Relaxed surfaces of TiLu5Pt6 (Amm2)

Miller indices refer to the conventional cell with roughly a = 4.4 Å, b = 10.5 Å, c = 10.4 Å. A slab's termination, or an adsorbate's site, needn't be the most stable one. Unless it was free, the lattice is the bulk crystal's, which may come from another functional.

A (001) slab (15 Lu, 18 Pt and 3 Ti atoms), relaxed in r2SCAN with the first 12 atoms held:
36
Lattice="4.3685 0 0 0 10.6684 0 0 0 28.472" pbc="T T F"
Lu 2.184 5.334 12.75
Lu 2.184 1.808 12.83
Lu 2.184 8.861 12.83
Pt 0 0 13.216
Pt 0 3.633 13.39
Pt 0 7.036 13.39
Pt 2.184 0 15.097
Pt 2.184 3.821 15.216
Pt 2.184 6.847 15.216
Lu 0 1.844 15.656
Ti 0 5.334 15.722
Lu 0 8.824 15.656
Lu 2.184 0 7.653
Lu 2.184 3.489 7.795
Lu 2.184 7.18 7.795
Pt 0 1.699 8.247
Pt 0 5.334 8.184
Pt 0 8.969 8.247
Pt 2.184 5.334 9.985
Pt 2.184 1.503 10.073
Pt 2.184 9.165 10.073
Lu 0 3.481 10.524
Lu 0 7.188 10.524
Ti 0 0 10.555
Lu 2.184 0 17.887
Lu 2.184 3.57 17.977
Lu 2.184 7.099 17.977
Pt 0 5.334 18.399
Pt 0 1.778 18.486
Pt 0 8.89 18.486
Pt 2.184 1.507 20.35
Pt 2.184 5.334 20.315
Pt 2.184 9.162 20.35
Ti 0 0 20.422
Lu 0 3.477 20.722
Lu 0 7.191 20.722

A (131) slab (20 Lu, 24 Pt and 4 Ti atoms), relaxed in r2SCAN with the first 24 atoms held:
48
Lattice="8.5936 0 0 -3.903 10.445 0 0 0 24.3436" pbc="T T F"
Pt -1.185 8.216 10.283
Pt 2.745 4.763 10.451
Lu 5.334 6.095 10.547
Lu 0.824 2.583 10.645
Ti 1.167 9.511 10.613
Pt 6.817 1.13 10.68
Lu 4.406 2.651 11.173
Lu 0.27 6.065 11.216
Lu 4.735 9.561 11.172
Pt 2.622 0.442 11.282
Pt 2.733 7.519 11.294
Pt 6.954 3.888 11.397
Pt 4.939 0.428 12.947
Pt 4.966 7.42 13.114
Lu -1.039 8.752 13.21
Ti 7.291 1.723 13.277
Pt 0.444 3.787 13.344
Lu 3.045 5.239 13.309
Lu 2.265 1.772 13.835
Lu -1.967 5.308 13.837
Pt 4.842 3.099 13.945
Lu 2.491 8.722 13.88
Pt -3.64 10.176 13.958
Pt 0.582 6.545 14.06
Pt 0.581 2.224 7.923
Pt 5.142 5.687 7.857
Lu 3.198 3.564 7.973
Lu 7.277 0.048 8.096
Pt 0.744 9.036 8.145
Ti -0.948 6.924 8.172
Lu 2.239 0.074 8.512
Lu 2.543 7.024 8.541
Lu 6.68 3.514 8.614
Pt 0.569 4.966 8.592
Pt 5.121 8.359 8.582
Pt 4.777 1.373 8.684
Pt 7.114 3.016 15.6
Lu 5.052 0.862 15.792
Ti 0.947 4.351 15.793
Pt -1.426 9.981 15.806
Pt 2.701 6.376 15.902
Lu 5.283 7.792 15.906
Lu -0.044 0.902 16.442
Pt 2.436 2.327 16.504
Lu 4.432 4.303 16.452
Pt -1.539 5.638 16.513
Lu 0.201 7.814 16.504
Pt 2.779 9.154 16.57

A (120) slab (20 Lu, 24 Pt and 4 Ti atoms), relaxed in r2SCAN with the first 18 atoms held:
48
Lattice="8.5936 0 0 -2.4699 8.231 0 0 0 28.2144" pbc="T T F"
Pt 4.899 3.95 11.731
Pt 6.914 0.175 12.078
Lu 2.824 6.043 12.168
Lu 4.366 1.273 12.69
Pt 0.235 7.272 12.69
Lu 0.784 1.167 13.211
Pt 2.582 3.398 13.302
Pt 6.777 2.553 13.648
Lu 0.004 4.618 13.835
Ti 5.03 4.484 14.379
Pt 6.596 6.589 14.379
Lu 4.133 7.94 14.924
Pt 2.678 5.603 15.111
Pt 4.694 1.827 15.457
Lu 0.603 7.695 15.548
Pt 0.485 0.693 16.069
Lu 2.145 2.925 16.069
Lu 7.157 2.819 16.591
Pt 2.366 3.09 7.849
Ti 0.775 1.205 8.033
Lu 0.02 4.605 8.193
Pt 7.12 2.332 8.448
Pt -1.847 6.773 8.706
Lu 5.034 4.402 8.805
Pt 2.488 5.62 9.3
Lu 4.121 7.871 9.282
Pt 4.818 1.775 9.923
Lu 0.579 7.753 9.877
Pt 0.453 0.826 10.425
Lu 2.243 2.991 10.527
Pt 0.204 4.945 10.948
Ti 7.26 2.821 10.988
Lu 6.357 6.263 11.542
Pt 0.381 5.019 16.729
Pt 4.57 4.192 17.054
Lu 6.395 6.257 17.207
Pt 6.858 0.018 17.734
Ti 2.826 6.168 17.713
Lu 4.403 1.354 18.256
Pt 0.423 7.241 18.451
Pt 2.486 3.399 18.825
Lu 0.907 1.093 18.853
Pt 6.871 2.344 19.411
Lu 0.009 4.55 19.506
Lu 4.96 4.466 19.853
Pt -1.904 6.645 19.954
Pt 2.494 5.909 20.15
Lu 4.28 7.901 20.415

A (013) slab (20 Lu, 24 Pt and 4 Ti atoms), relaxed in r2SCAN with the first 20 atoms held:
48
Lattice="4.3685 0 0 0 16.8046 0 0 0 28.8732" pbc="T T F"
Pt 0 8.911 12.005
Lu 2.184 10.82 12.029
Lu 0 3.275 12.579
Pt 2.184 5.293 12.763
Pt 0 12.423 12.949
Lu 2.184 14.263 13.133
Ti 0 6.579 13.708
Pt 2.184 8.174 13.687
Lu 2.184 0.841 14.133
Pt 0 15.83 14.223
Lu 0 9.923 14.71
Pt 2.184 11.849 14.74
Pt 0 2.266 15.262
Lu 2.184 4.175 15.286
Lu 0 13.435 15.835
Pt 2.184 15.452 16.02
Pt 0 5.778 16.206
Lu 2.184 7.617 16.389
Pt 2.184 1.529 16.943
Ti 0 16.738 16.964
Lu 2.184 14.182 7.672
Pt 0 12.555 7.975
Pt 0 15.623 8.722
Lu 2.184 0.642 8.837
Lu 0 10.15 9.45
Pt 2.184 11.901 9.553
Pt 0 2.267 9.772
Lu 2.184 4.126 9.964
Ti 0 13.347 10.449
Pt 2.184 14.881 10.417
Pt 0 5.658 10.948
Lu 2.184 7.455 10.949
Pt 2.184 1.698 11.495
Lu 0 16.595 11.456
Pt 0 9.115 17.424
Lu 2.184 10.958 17.381
Lu 0 3.341 17.86
Pt 2.184 5.207 18.063
Pt 0 12.426 18.495
Lu 2.184 14.252 18.526
Lu 0 6.798 19.046
Pt 2.184 8.744 19.283
Pt 0 15.907 19.418
Lu 2.184 0.725 19.537
Ti 0 10.152 19.819
Pt 2.184 11.577 20.205
Lu 0 13.33 21.13
Pt 2.184 15.099 21.091
